Relaxed surfaces of AlZr3Os4 (R-3m)

Miller indices refer to the conventional cell with roughly a = 4.5 Å, c = 22.2 Å. A slab's termination, or an adsorbate's site, needn't be the most stable one. Unless it was free, the lattice is the bulk crystal's, which may come from another functional.

A (11-20) slab (5 Al, 20 Os and 15 Zr atoms), relaxed in r2SCAN:
40
Lattice="7.8655 0 0 -2.6248 7.4193 0 0 0 24.0874" pbc="T T F"
Zr 2.62 3.71 7.432
Zr 5.364 1.863 7.451
Zr -0.123 5.556 7.451
Al 0 0 7.606
Os 2.509 0.985 7.621
Os 0.097 2.736 7.637
Os 5.144 4.683 7.637
Os 2.732 6.434 7.621
Zr 3.933 0 9.734
Os 3.972 2.789 9.737
Al -1.312 3.71 9.744
Os 1.269 4.63 9.737
Os 6.525 0.963 9.794
Zr 1.238 1.823 9.803
Zr 4.002 5.597 9.803
Os -1.284 6.456 9.794
Al 0 0 12.044
Os 2.613 0.914 12.044
Zr 5.315 1.884 12.044
Os -0.018 2.792 12.044
Zr 2.62 3.71 12.044
Os 5.259 4.628 12.044
Zr -0.074 5.536 12.044
Os 2.628 6.506 12.044
Os 6.525 0.963 14.293
Zr 1.238 1.823 14.285
Al -1.312 3.71 14.343
Zr 4.002 5.597 14.285
Os -1.284 6.456 14.293
Zr 3.933 0 14.354
Os 3.972 2.789 14.35
Os 1.269 4.63 14.35
Al 0 0 16.481
Os 2.509 0.985 16.467
Os 0.097 2.736 16.451
Os 5.144 4.683 16.451
Os 2.732 6.434 16.467
Zr 5.364 1.863 16.636
Zr -0.123 5.556 16.636
Zr 2.62 3.71 16.655

A (01-18) slab (5 Al, 20 Os and 15 Zr atoms), relaxed in r2SCAN:
40
Lattice="4.5437 0 0 0 12.8488 0 0 0 24.2388" pbc="T T F"
Zr 0 0.02 7.499
Zr 0 9.525 7.456
Zr 0 3.315 7.599
Os 2.272 1.666 7.736
Os 2.272 4.968 7.729
Al 0 6.405 7.703
Os 2.272 7.813 7.693
Os 2.272 11.255 7.669
Os 0 1.617 9.815
Al 2.272 3.213 9.845
Zr 2.272 9.653 9.817
Os 0 11.269 9.837
Zr 2.272 0.056 9.881
Os 0 4.766 9.881
Zr 2.272 6.379 9.861
Os 0 8.066 9.851
Os 2.272 1.57 12.119
Zr 0 3.111 12.051
Os 2.272 4.757 12.096
Zr 0 6.414 12.119
Os 2.272 8.07 12.142
Os 2.272 11.257 12.12
Al 0 12.838 12.119
Zr 0 9.717 12.188
Os 0 1.558 14.401
Zr 2.272 3.174 14.421
Os 0 4.762 14.388
Zr 2.272 6.449 14.377
Os 0 8.061 14.358
Al 2.272 9.614 14.394
Os 0 11.211 14.424
Zr 2.272 12.771 14.358
Os 2.272 5.014 16.545
Al 0 6.423 16.536
Os 2.272 7.859 16.51
Os 2.272 11.161 16.503
Os 2.272 1.573 16.57
Zr 0 9.512 16.64
Zr 0 12.807 16.74
Zr 0 3.302 16.783

A (10-11) slab (3 Al, 12 Os and 9 Zr atoms), relaxed in r2SCAN with the first 10 atoms held:
24
Lattice="4.5437 0 0 -2.2718 7.5303 0 0 0 26.1559" pbc="T T F"
Zr 2.272 1.96 10.906
Os 0 6.842 11.375
Zr 0 4.108 11.858
Os 0 1.374 12.342
Zr 2.272 6.255 12.811
Os 2.272 3.398 13.316
Al 2.272 0.685 13.796
Os 0 5.503 14.276
Zr 0 2.646 14.781
Os 2.272 7.527 15.25
Os 0 0.765 7.681
Zr 2.272 3.209 7.863
Os 2.272 0.759 8.555
Zr 0 5.574 8.899
Os 0 2.77 9.316
Al 2.272 7.444 10.057
Os 2.272 4.756 10.273
Zr 2.272 4.807 15.733
Os 2.272 2.036 16.263
Zr 0 6.89 16.866
Os 0 3.955 17.253
Al 0 1.297 17.529
Os 2.272 6.086 17.957
Zr 2.272 3.234 18.553

A (01-15) slab (8 Al, 32 Os and 24 Zr atoms), relaxed in r2SCAN with the first 22 atoms held:
64
Lattice="9.0874 0 0 2.2718 9.8993 0 0 0 26.7901" pbc="T T F"
Zr 2.272 8.922 11.613
Zr 6.816 8.922 11.613
Os 4.544 7.308 11.936
Os 9.087 7.308 11.936
Zr 2.272 5.725 12.287
Zr 6.816 5.725 12.287
Os 4.544 4.142 12.638
Os 9.087 4.142 12.638
Zr 2.272 2.527 12.961
Zr 6.816 2.527 12.961
Os 4.544 1.038 13.395
Os 9.087 1.038 13.395
Al 4.544 9.371 13.761
Al 9.087 9.371 13.761
Os 2.272 7.805 14.126
Os 6.816 7.805 14.126
Zr 4.544 6.316 14.561
Zr 9.087 6.316 14.561
Os 2.272 4.701 14.883
Os 6.816 4.701 14.883
Zr 4.544 3.118 15.235
Zr 9.087 3.118 15.235
Os 9.086 5.572 7.681
Al 2.362 4.638 8.098
Al 6.725 4.637 8.094
Os 9.094 3.204 8.425
Os 4.545 3.137 8.455
Zr 2.251 1.59 8.63
Zr 6.837 1.585 8.63
Os 9.084 0.082 9.133
Os 4.551 0.031 9.159
Zr 9.093 8.292 9.21
Zr 4.538 8.303 9.259
Os 2.276 6.77 9.696
Os 6.814 6.769 9.685
Zr 4.545 5.184 9.993
Zr 9.09 5.171 10.136
Os 2.272 3.568 10.501
Os 6.817 3.573 10.5
Al 4.543 2.077 10.844
Al 9.089 2.061 10.846
Os 2.269 0.501 11.176
Os 6.819 0.508 11.176
Os 2.272 1.548 15.611
Os 6.816 1.535 15.608
Zr 2.273 9.864 15.906
Zr 6.814 9.85 15.917
Os 4.523 8.335 16.369
Os 9.106 8.333 16.372
Al 6.81 6.777 16.483
Al 2.275 6.774 16.592
Os 4.564 5.25 17.066
Os 9.07 5.262 17.063
Zr 6.824 3.703 17.575
Zr 2.268 3.789 17.555
Os 4.544 2.024 17.705
Os 9.091 2.025 17.725
Zr 2.322 0.521 18.271
Zr 6.768 0.494 18.278
Os 6.807 8.643 18.323
Os 2.275 8.857 18.356
Zr 4.225 7.158 18.828
Zr 9.412 7.154 18.835
Os 6.824 6.341 18.871

A (10-17) slab (10 Al, 40 Os and 30 Zr atoms), relaxed in r2SCAN:
80
Lattice="9.0874 0 0 -2.2718 11.8019 0 0 0 27.3617" pbc="T T F"
Al 0.049 0.118 7.694
Os 1.668 2.176 7.748
Os 6.236 2.167 7.833
Zr 0.149 9.784 8.02
Zr 4.497 9.785 8.016
Os 3.998 2.674 8.493
Os 8.562 2.698 8.51
Zr 2.297 7.436 8.745
Zr 6.829 7.481 8.727
Os 2.337 0.273 9.068
Os 6.965 0.285 9.071
Zr 4.513 5.126 9.344
Zr -0.045 5.17 9.36
Os 6.879 9.997 9.541
Os 2.323 9.965 9.585
Al 2.152 3.171 10.137
Os 0.02 7.864 10.126
Os 4.574 7.855 10.121
Al 6.695 3.162 10.156
Zr 4.609 0.915 10.431
Zr 0.07 0.936 10.541
Os 2.262 5.739 10.786
Os 6.798 5.754 10.776
Zr 0.041 10.455 11.242
Zr 4.587 10.452 11.24
Os -0.057 3.545 11.465
Os 4.49 3.53 11.465
Zr 2.292 8.241 11.883
Zr 6.837 8.239 11.877
Os 2.296 1.321 12.12
Os 6.832 1.313 12.117
Al -0.01 6.141 12.449
Al 4.535 6.141 12.44
Os 2.303 10.916 12.763
Os 6.848 10.911 12.769
Zr 2.24 4.023 12.993
Zr 6.783 4.025 12.993
Os 0.011 8.731 13.359
Os 4.562 8.727 13.36
Zr 4.547 1.745 13.662
Zr -0.003 1.76 13.7
Os 2.26 6.575 14.002
Os 6.797 6.579 14.002
Zr 0.032 11.284 14.368
Zr 4.576 11.281 14.369
Os -0.032 4.391 14.599
Os 4.511 4.396 14.593
Al 2.281 9.166 14.912
Al 6.824 9.165 14.921
Os 2.247 2.184 15.242
Os 6.799 2.191 15.245
Zr -0.02 7.065 15.479
Zr 4.523 7.067 15.484
Os -2.218 11.776 15.897
Os 2.329 11.761 15.897
Zr 2.231 4.851 16.12
Zr 6.773 4.855 16.121
Os 0.01 9.567 16.576
Os 4.561 9.553 16.586
Zr 4.474 2.568 16.821
Zr -0.065 2.59 16.931
Al 2.391 0.333 17.225
Al 6.936 0.342 17.205
Os 2.252 7.442 17.235
Os 6.785 7.451 17.24
Os -0.051 5.341 17.777
Os 4.48 5.31 17.821
Zr 2.317 10.136 18.002
Zr 6.847 10.18 18.018
Os 2.207 3.231 18.294
Os 6.666 3.22 18.291
Zr 4.53 7.826 18.634
Zr -0.025 7.87 18.617
Os 0.546 0.83 18.869
Os 5.069 0.806 18.852
Zr 2.123 5.522 19.342
Zr 6.862 5.522 19.345
Os 7.396 1.338 19.529
Os 2.876 1.328 19.614
Al 4.495 3.386 19.667

A (12-38) slab (8 Al, 32 Os and 24 Zr atoms), relaxed in r2SCAN:
64
Lattice="9.0836 0 0 4.538 11.1289 0 0 0 24.2699" pbc="T T F"
Zr 0.02 0.004 7.532
Zr 4.337 5.402 7.586
Zr 9.189 5.448 7.593
Os 4.302 2.617 7.816
Os 9.263 2.792 7.818
Os 4.58 8.444 7.765
Al 9.074 11.026 7.774
Os 9.043 8.23 7.88
Zr 6.785 3.637 8.711
Zr 11.29 9.242 8.74
Os 6.804 0.872 8.798
Os 2.277 0.954 8.81
Os 6.821 6.377 8.772
Zr 6.872 9.282 8.843
Os 11.307 6.434 8.903
Al 2.257 3.73 8.995
Os 4.5 4.622 10.129
Zr 4.541 7.433 10.136
Os 4.56 10.245 10.144
Zr 4.474 1.797 10.199
Zr 9.136 1.891 10.206
Os 9.072 4.658 10.156
Os 9.065 10.16 10.249
Al 9.062 7.416 10.254
Os 6.815 2.81 11.424
Zr 6.862 5.593 11.437
Al 6.803 11.121 11.447
Zr 11.35 11.111 11.443
Os 2.251 2.778 11.511
Zr 11.274 5.541 11.462
Os 11.337 8.348 11.464
Os 6.809 8.37 11.475
Os 4.526 0.895 12.846
Os 9.09 0.927 12.759
Zr 4.529 3.723 12.827
Al 9.076 3.713 12.823
Os 4.542 6.486 12.806
Os 9.071 6.464 12.795
Zr 9.017 9.241 12.833
Zr 4.605 9.293 12.808
Os 6.814 4.674 14.021
Al 6.818 7.417 14.016
Zr 2.205 1.814 14.063
Zr 6.867 1.908 14.071
Os 2.235 4.589 14.126
Zr 11.338 7.401 14.134
Os 6.808 10.176 14.114
Os 11.379 10.212 14.141
Al 4.539 11.104 15.275
Zr 9.008 5.552 15.427
Os 4.572 8.399 15.367
Os 4.537 2.832 15.472
Os 9.064 2.751 15.46
Zr 4.59 5.592 15.53
Os 9.058 8.457 15.498
Zr 4.556 0.068 15.559
Os 6.836 6.604 16.39
Os 2.078 0.913 16.452
Os 7.039 1.088 16.454
Al 6.805 3.807 16.496
Os 11.299 6.389 16.505
Zr 2.238 3.7 16.738
Zr 6.69 9.386 16.677
Zr 11.542 9.432 16.684

A (11-23) slab (10 Al, 40 Os and 30 Zr atoms), relaxed in r2SCAN with the first 30 atoms held:
80
Lattice="7.8699 0 0 -2.6233 15.5108 0 0 0 25.8609" pbc="T T F"
Os 6.558 6.453 10.994
Os 5.247 14.208 10.994
Zr 1.312 5.541 11.273
Zr 0 13.297 11.273
Os 3.935 4.63 11.553
Os 2.623 12.386 11.553
Zr 6.558 3.678 11.844
Zr 5.247 11.434 11.844
Os 1.312 2.887 12.087
Os 0 10.642 12.087
Al 3.935 1.997 12.36
Al 2.623 9.752 12.36
Os 6.558 1.106 12.632
Os 5.247 8.862 12.632
Zr 1.312 0.315 12.875
Zr 0 8.07 12.875
Os 2.623 7.118 13.167
Os 1.312 14.873 13.167
Zr 5.247 6.207 13.446
Zr 3.935 13.962 13.446
Os 0 5.296 13.725
Os -1.312 13.051 13.725
Zr 2.623 4.344 14.017
Zr 1.312 12.099 14.017
Os 5.247 3.552 14.259
Os 3.935 11.308 14.259
Al 0 2.662 14.532
Al -1.312 10.417 14.532
Os 2.623 1.772 14.804
Os 1.312 9.527 14.804
Zr 5.373 9.999 7.679
Os 0.055 9.117 8.066
Os 0.594 1.712 8.212
Al 2.642 8.425 8.206
Al 4.034 0.628 8.263
Zr 0.064 6.589 8.495
Os 5.179 7.537 8.463
Zr -1.255 14.456 8.484
Os 6.642 0.072 8.571
Os 2.737 5.874 8.936
Os 1.293 13.669 8.927
Zr 5.277 4.838 9.042
Zr 3.9 12.742 9.072
Os -0.037 3.84 9.386
Os -1.396 11.781 9.362
Zr 1.277 10.825 9.543
Zr 2.626 3.075 9.588
Os 5.228 2.228 9.894
Os 3.93 10.038 9.893
Al -1.308 9.059 10.262
Os 2.536 0.488 10.459
Al -0.023 1.298 10.481
Os 1.274 8.221 10.512
Zr 3.92 7.405 10.759
Zr 2.579 15.149 10.76
Zr 5.254 0.95 15.01
Zr 3.945 8.722 15.021
Os 0.012 0.046 15.349
Os -1.302 7.789 15.339
Zr 1.302 6.901 15.579
Zr 0.04 14.623 15.706
Os 2.679 13.698 15.923
Os 3.952 5.956 15.981
Zr 6.556 4.974 16.319
Os 0.097 11.936 16.312
Zr 5.283 12.734 16.267
Os 1.377 4.247 16.411
Al 3.91 3.382 16.572
Al 2.662 11.086 16.611
Os 6.489 2.271 16.902
Os 5.251 10.043 16.875
Os 4.065 0.964 17.306
Zr 1.332 1.686 17.289
Zr 0.087 9.438 17.274
Os 2.791 8.386 17.404
Os 0.011 6.829 17.834
Zr 5.322 7.613 17.819
Os -1.431 14.597 17.838
Zr 3.939 15.251 17.75
Zr 2.515 5.779 18.246

A (1 0 -1 16) slab (8 Al, 32 Os and 24 Zr atoms), relaxed in r2SCAN:
64
Lattice="4.5437 0 0 0 22.2579 0 0 0 24.3556" pbc="T T F"
Zr 0 1.738 7.549
Zr 0 12.863 7.697
Zr 0 18.374 7.666
Os 0 4.761 7.753
Al 0 7.476 7.752
Os 0 10.132 7.837
Os 0 21.278 7.817
Os 0 15.624 7.993
Zr 2.272 5.667 8.662
Os 2.272 2.679 8.8
Os 2.272 8.521 8.8
Zr 2.272 22.144 8.813
Al 2.272 11.168 8.935
Os 2.272 13.829 8.919
Os 2.272 19.297 8.933
Zr 2.272 16.576 9.036
Zr 0 3.733 10.118
Os 0 0.915 10.181
Os 0 6.525 10.186
Zr 0 9.325 10.202
Os 0 12.097 10.222
Os 0 17.594 10.272
Zr 0 20.346 10.284
Al 0 14.835 10.378
Zr 2.272 1.815 11.506
Os 2.272 4.648 11.463
Zr 2.272 7.412 11.458
Os 2.272 10.233 11.523
Zr 2.272 13.023 11.473
Al 2.272 18.537 11.542
Os 2.272 21.324 11.499
Os 2.272 15.772 11.601
Al 0 0.011 12.814
Os 0 2.776 12.755
Os 0 8.315 12.833
Zr 0 16.732 12.85
Zr 0 5.525 12.882
Zr 0 11.136 12.898
Os 0 13.899 12.893
Os 0 19.481 12.857
Al 2.272 3.713 13.978
Os 2.272 0.954 14.083
Os 2.272 6.451 14.133
Zr 2.272 20.46 14.072
Zr 2.272 9.223 14.153
Os 2.272 12.022 14.17
Zr 2.272 14.814 14.238
Os 2.272 17.632 14.174
Zr 0 1.972 15.319
Os 0 4.719 15.437
Al 0 7.38 15.421
Os 0 21.508 15.422
Zr 0 18.662 15.542
Os 0 10.027 15.556
Os 0 15.868 15.556
Zr 0 12.88 15.694
Os 2.272 2.924 16.362
Os 2.272 8.415 16.519
Os 2.272 19.528 16.538
Al 2.272 11.072 16.603
Os 2.272 13.787 16.602
Zr 2.272 0.173 16.69
Zr 2.272 5.685 16.658
Zr 2.272 16.809 16.807

A (10-10) slab (8 Al, 32 Os and 24 Zr atoms), relaxed in r2SCAN:
64
Lattice="4.5437 0 0 0 22.2455 0 0 0 24.1815" pbc="T T F"
Zr 0 11.173 7.531
Zr 0 16.629 7.484
Zr 0 5.807 7.6
Al 0 0.022 7.697
Os 0 2.779 7.73
Os 0 19.472 7.66
Os 0 8.505 7.805
Os 0 13.857 7.826
Zr 2.272 1.825 8.691
Zr 2.272 18.577 8.661
Os 2.272 4.793 8.8
Os 2.272 10.131 8.807
Os 2.272 15.822 8.76
Os 2.272 21.37 8.771
Al 2.272 7.47 8.896
Zr 2.272 13.039 8.852
Os 0 17.564 10.037
Os 0 0.933 10.142
Zr 0 3.712 10.107
Zr 0 20.461 10.064
Os 0 6.498 10.151
Zr 0 9.217 10.24
Os 0 12.035 10.181
Al 0 14.801 10.205
Al 2.272 0.003 11.326
Zr 2.272 16.601 11.339
Os 2.272 19.48 11.34
Os 2.272 2.744 11.398
Zr 2.272 5.639 11.453
Os 2.272 8.329 11.505
Zr 2.272 11.125 11.503
Os 2.272 13.884 11.471
Zr 0 1.776 12.728
Os 0 15.777 12.71
Zr 0 18.536 12.679
Os 0 21.332 12.676
Os 0 4.671 12.783
Os 0 10.181 12.841
Zr 0 13.06 12.843
Al 0 7.412 12.855
Zr 2.272 20.443 13.941
Os 2.272 0.917 14.031
Os 2.272 6.482 14.039
Al 2.272 14.86 13.977
Os 2.272 17.626 14
Zr 2.272 3.704 14.075
Zr 2.272 9.2 14.118
Os 2.272 12.097 14.145
Zr 0 16.621 15.33
Al 0 22.191 15.285
Os 0 2.622 15.382
Os 0 8.29 15.41
Os 0 13.839 15.421
Os 0 19.53 15.374
Zr 0 5.591 15.491
Zr 0 11.084 15.521
Os 2.272 15.804 16.355
Os 2.272 21.156 16.377
Os 2.272 4.636 16.451
Al 2.272 7.393 16.484
Os 2.272 10.188 16.521
Zr 2.272 1.608 16.582
Zr 2.272 13.032 16.697
Zr 2.272 18.488 16.651
